Relaxed structures from a DFT study of the reaction InMe3 → InMe2* + Me* (dissociative adsorption) on bare Rh(111)

They can include metastable forms and reference structures, such as a clean host or a free molecule. Learned potentials proposed many of the starting structures, and made any amorphous part.

A slab (C3H9InRh64, net moment 1 μB), relaxed in r2SCAN+rVV10 with the first 32 atoms held:
77
Lattice="10.7142 0 0 -5.3571 9.2788 0 0 0 25" pbc="T T F"
Rh 0 1.546 6
Rh 2.679 1.546 6
Rh 5.357 1.546 6
Rh 8.036 1.546 6
Rh -1.339 3.866 6
Rh 1.339 3.866 6
Rh 4.018 3.866 6
Rh 6.696 3.866 6
Rh -2.679 6.186 6
Rh 0 6.186 6
Rh 2.679 6.186 6
Rh 5.357 6.186 6
Rh -4.018 8.506 6
Rh -1.339 8.506 6
Rh 1.339 8.506 6
Rh 4.018 8.506 6
Rh 1.339 0.773 8.187
Rh 4.018 0.773 8.187
Rh 6.696 0.773 8.187
Rh 9.375 0.773 8.187
Rh 0 3.093 8.187
Rh 2.679 3.093 8.187
Rh 5.357 3.093 8.187
Rh 8.036 3.093 8.187
Rh -1.339 5.413 8.187
Rh 1.339 5.413 8.187
Rh 4.018 5.413 8.187
Rh 6.696 5.413 8.187
Rh -2.679 7.732 8.187
Rh 0 7.732 8.187
Rh 2.679 7.732 8.187
Rh 5.357 7.732 8.187
Rh 2.678 0.004 10.343
Rh 5.352 0.006 10.339
Rh 8.036 -0.001 10.338
Rh -1.336 2.322 10.336
Rh 1.338 2.327 10.33
Rh 6.699 2.324 10.328
Rh 0.006 4.641 10.342
Rh 2.691 4.632 10.348
Rh 5.348 4.631 10.348
Rh 8.033 4.642 10.34
Rh -1.343 6.966 10.339
Rh 1.346 6.956 10.34
Rh 4.019 6.957 10.339
Rh -5.357 9.277 10.34
Rh 4.018 2.329 10.362
Rh 6.68 6.951 10.372
Rh 0 1.547 12.496
Rh 5.391 1.545 12.499
Rh 8.046 1.543 12.493
Rh 2.653 1.559 12.494
Rh -1.327 3.869 12.5
Rh 1.331 3.869 12.499
Rh 6.742 3.851 12.484
Rh -2.659 6.194 12.499
Rh -0.004 6.194 12.498
Rh 2.643 6.204 12.478
Rh -4.016 8.51 12.503
Rh -1.338 8.505 12.514
Rh 1.337 8.51 12.499
Rh 4.015 8.519 12.494
Rh 5.372 6.181 12.559
Rh 4.042 3.894 12.659
C 4.606 4.953 14.393
H 5.108 5.994 14.405
In 3.987 1.708 14.82
H 5.31 4.355 14.981
H 3.691 5.144 14.964
H 6.683 2.085 15.393
H 1.572 2.686 15.677
H 1.53 0.915 15.753
C 5.859 1.64 15.95
C 2.131 1.798 15.971
H 6.088 0.592 16.146
H 5.706 2.168 16.892
H 2.378 1.836 17.033

A slab (C3H9InRh64, net moment 1.1 μB), relaxed in r2SCAN+rVV10 with the first 32 atoms held:
77
Lattice="10.7142 0 0 -5.3571 9.2788 0 0 0 25" pbc="T T F"
Rh 0 1.546 6
Rh 2.679 1.546 6
Rh 5.357 1.546 6
Rh 8.036 1.546 6
Rh -1.339 3.866 6
Rh 1.339 3.866 6
Rh 4.018 3.866 6
Rh 6.696 3.866 6
Rh -2.679 6.186 6
Rh 0 6.186 6
Rh 2.679 6.186 6
Rh 5.357 6.186 6
Rh -4.018 8.506 6
Rh -1.339 8.506 6
Rh 1.339 8.506 6
Rh 4.018 8.506 6
Rh 1.339 0.773 8.187
Rh 4.018 0.773 8.187
Rh 6.696 0.773 8.187
Rh 9.375 0.773 8.187
Rh 0 3.093 8.187
Rh 2.679 3.093 8.187
Rh 5.357 3.093 8.187
Rh 8.036 3.093 8.187
Rh -1.339 5.413 8.187
Rh 1.339 5.413 8.187
Rh 4.018 5.413 8.187
Rh 6.696 5.413 8.187
Rh -2.679 7.732 8.187
Rh 0 7.732 8.187
Rh 2.679 7.732 8.187
Rh 5.357 7.732 8.187
Rh 0.003 0.001 10.341
Rh 2.684 0.007 10.342
Rh 5.351 0.007 10.343
Rh 8.033 0.001 10.342
Rh -1.339 2.323 10.338
Rh 1.341 2.325 10.333
Rh 6.695 2.325 10.333
Rh 0.006 4.642 10.346
Rh 8.03 4.642 10.345
Rh -1.339 6.959 10.331
Rh 1.343 6.957 10.346
Rh 4.018 6.957 10.335
Rh 6.693 6.957 10.346
Rh 4.018 2.328 10.359
Rh 2.69 4.633 10.354
Rh 5.345 4.633 10.354
Rh -0.004 1.548 12.495
Rh 8.041 1.548 12.495
Rh 2.659 1.562 12.503
Rh 5.377 1.563 12.503
Rh -1.339 3.869 12.502
Rh 1.329 3.869 12.497
Rh 6.706 3.871 12.496
Rh -2.674 6.192 12.501
Rh -0.005 6.192 12.501
Rh 2.672 6.197 12.493
Rh 5.363 6.196 12.492
Rh -4.018 8.508 12.505
Rh -1.339 8.484 12.51
Rh 1.339 8.508 12.506
Rh 4.018 8.51 12.496
Rh 4.016 3.885 12.667
C 3.993 4.212 14.714
In 4.029 0.853 14.809
H 3.949 5.283 14.94
H 3.11 3.731 15.144
H 4.909 3.8 15.148
H 6.58 1.728 15.438
H 1.472 1.573 15.552
H 6.416 0.007 15.832
H -3.673 9.104 15.757
C 2.147 0.8 15.918
C 5.927 0.981 15.89
H 5.718 1.239 16.929
H 2.356 0.949 16.978

A slab (C3H9InRh64, net moment 1.1 μB), relaxed in r2SCAN+rVV10 with the first 32 atoms held:
77
Lattice="10.7142 0 0 -5.3571 9.2788 0 0 0 25" pbc="T T F"
Rh 0 1.546 6
Rh 2.679 1.546 6
Rh 5.357 1.546 6
Rh 8.036 1.546 6
Rh -1.339 3.866 6
Rh 1.339 3.866 6
Rh 4.018 3.866 6
Rh 6.696 3.866 6
Rh -2.679 6.186 6
Rh 0 6.186 6
Rh 2.679 6.186 6
Rh 5.357 6.186 6
Rh -4.018 8.506 6
Rh -1.339 8.506 6
Rh 1.339 8.506 6
Rh 4.018 8.506 6
Rh 1.339 0.773 8.187
Rh 4.018 0.773 8.187
Rh 6.696 0.773 8.187
Rh 9.375 0.773 8.187
Rh 0 3.093 8.187
Rh 2.679 3.093 8.187
Rh 5.357 3.093 8.187
Rh 8.036 3.093 8.187
Rh -1.339 5.413 8.187
Rh 1.339 5.413 8.187
Rh 4.018 5.413 8.187
Rh 6.696 5.413 8.187
Rh -2.679 7.732 8.187
Rh 0 7.732 8.187
Rh 2.679 7.732 8.187
Rh 5.357 7.732 8.187
Rh 0 0.002 10.342
Rh 5.358 0.002 10.34
Rh 8.035 0.001 10.338
Rh 1.341 2.321 10.338
Rh 6.693 2.317 10.341
Rh -0.004 4.641 10.33
Rh 2.677 4.637 10.343
Rh 5.36 4.639 10.336
Rh 8.034 4.639 10.339
Rh -4.017 6.96 10.338
Rh -1.338 6.961 10.343
Rh 4.015 6.959 10.342
Rh -2.677 9.276 10.333
Rh 4.023 2.315 10.368
Rh 9.367 2.315 10.36
Rh 1.34 6.969 10.359
Rh 0.004 1.547 12.503
Rh 2.675 1.527 12.511
Rh 5.346 1.55 12.547
Rh 8.051 1.554 12.536
Rh -1.334 3.871 12.498
Rh 1.319 3.881 12.507
Rh 4.035 3.883 12.508
Rh 6.702 3.897 12.492
Rh -2.676 6.185 12.5
Rh -0.003 6.183 12.499
Rh 2.679 6.186 12.509
Rh 5.36 6.19 12.497
Rh -4.016 8.509 12.499
Rh -1.366 8.489 12.495
Rh 1.342 8.488 12.536
Rh 4.047 8.49 12.494
C 6.716 0.762 14.172
H 5.827 1.267 14.613
H 7.609 1.278 14.596
H 1.367 9.01 14.596
In 2.711 3.153 14.807
H 0.203 2.291 15.506
H 4.448 5.176 15.552
H 5.31 3.633 15.661
C 4.366 4.137 15.87
C 1.167 2.18 16.002
H 1.413 1.119 16.073
H 4.142 4.086 16.937
H 1.135 2.624 16.998

A slab (C3H9InRh64, net moment 1 μB), relaxed in r2SCAN+rVV10 with the first 32 atoms held:
77
Lattice="10.7142 0 0 -5.3571 9.2788 0 0 0 25" pbc="T T F"
Rh 0 1.546 6
Rh 2.679 1.546 6
Rh 5.357 1.546 6
Rh 8.036 1.546 6
Rh -1.339 3.866 6
Rh 1.339 3.866 6
Rh 4.018 3.866 6
Rh 6.696 3.866 6
Rh -2.679 6.186 6
Rh 0 6.186 6
Rh 2.679 6.186 6
Rh 5.357 6.186 6
Rh -4.018 8.506 6
Rh -1.339 8.506 6
Rh 1.339 8.506 6
Rh 4.018 8.506 6
Rh 1.339 0.773 8.187
Rh 4.018 0.773 8.187
Rh 6.696 0.773 8.187
Rh 9.375 0.773 8.187
Rh 0 3.093 8.187
Rh 2.679 3.093 8.187
Rh 5.357 3.093 8.187
Rh 8.036 3.093 8.187
Rh -1.339 5.413 8.187
Rh 1.339 5.413 8.187
Rh 4.018 5.413 8.187
Rh 6.696 5.413 8.187
Rh -2.679 7.732 8.187
Rh 0 7.732 8.187
Rh 2.679 7.732 8.187
Rh 5.357 7.732 8.187
Rh 5.361 0.001 10.345
Rh -1.337 2.321 10.331
Rh 1.34 2.322 10.338
Rh 6.695 2.318 10.347
Rh 0 4.64 10.343
Rh 2.68 4.64 10.338
Rh 5.358 4.638 10.341
Rh 8.032 4.638 10.341
Rh -1.339 6.96 10.339
Rh 4.016 6.96 10.341
Rh -2.676 9.277 10.34
Rh 2.677 9.278 10.339
Rh 5.354 9.277 10.342
Rh 4.016 2.331 10.356
Rh 1.348 6.952 10.351
Rh 6.686 6.954 10.359
Rh 0 1.547 12.498
Rh 2.67 1.541 12.494
Rh 5.339 1.553 12.515
Rh 8.055 1.559 12.505
Rh -1.338 3.869 12.499
Rh 1.311 3.85 12.495
Rh 4.013 3.858 12.532
Rh 6.726 3.857 12.508
Rh -2.674 6.188 12.499
Rh -0.006 6.187 12.498
Rh 2.663 6.194 12.534
Rh 5.373 6.197 12.537
Rh -4.014 8.509 12.499
Rh -1.343 8.502 12.51
Rh 1.333 8.489 12.507
Rh 4.021 8.536 12.5
C 4.008 5.413 14.17
H 4.014 4.388 14.604
H 3.119 5.927 14.603
H 4.9 5.932 14.593
In 6.681 0.814 14.808
H 4.127 1.902 15.253
H 3.339 8.402 15.587
C 4.972 1.665 15.897
C 8.33 0.055 16.019
H 9.134 0.791 16
H 5.326 2.566 16.401
H 4.669 0.924 16.64
H 2.639 9.168 17.044
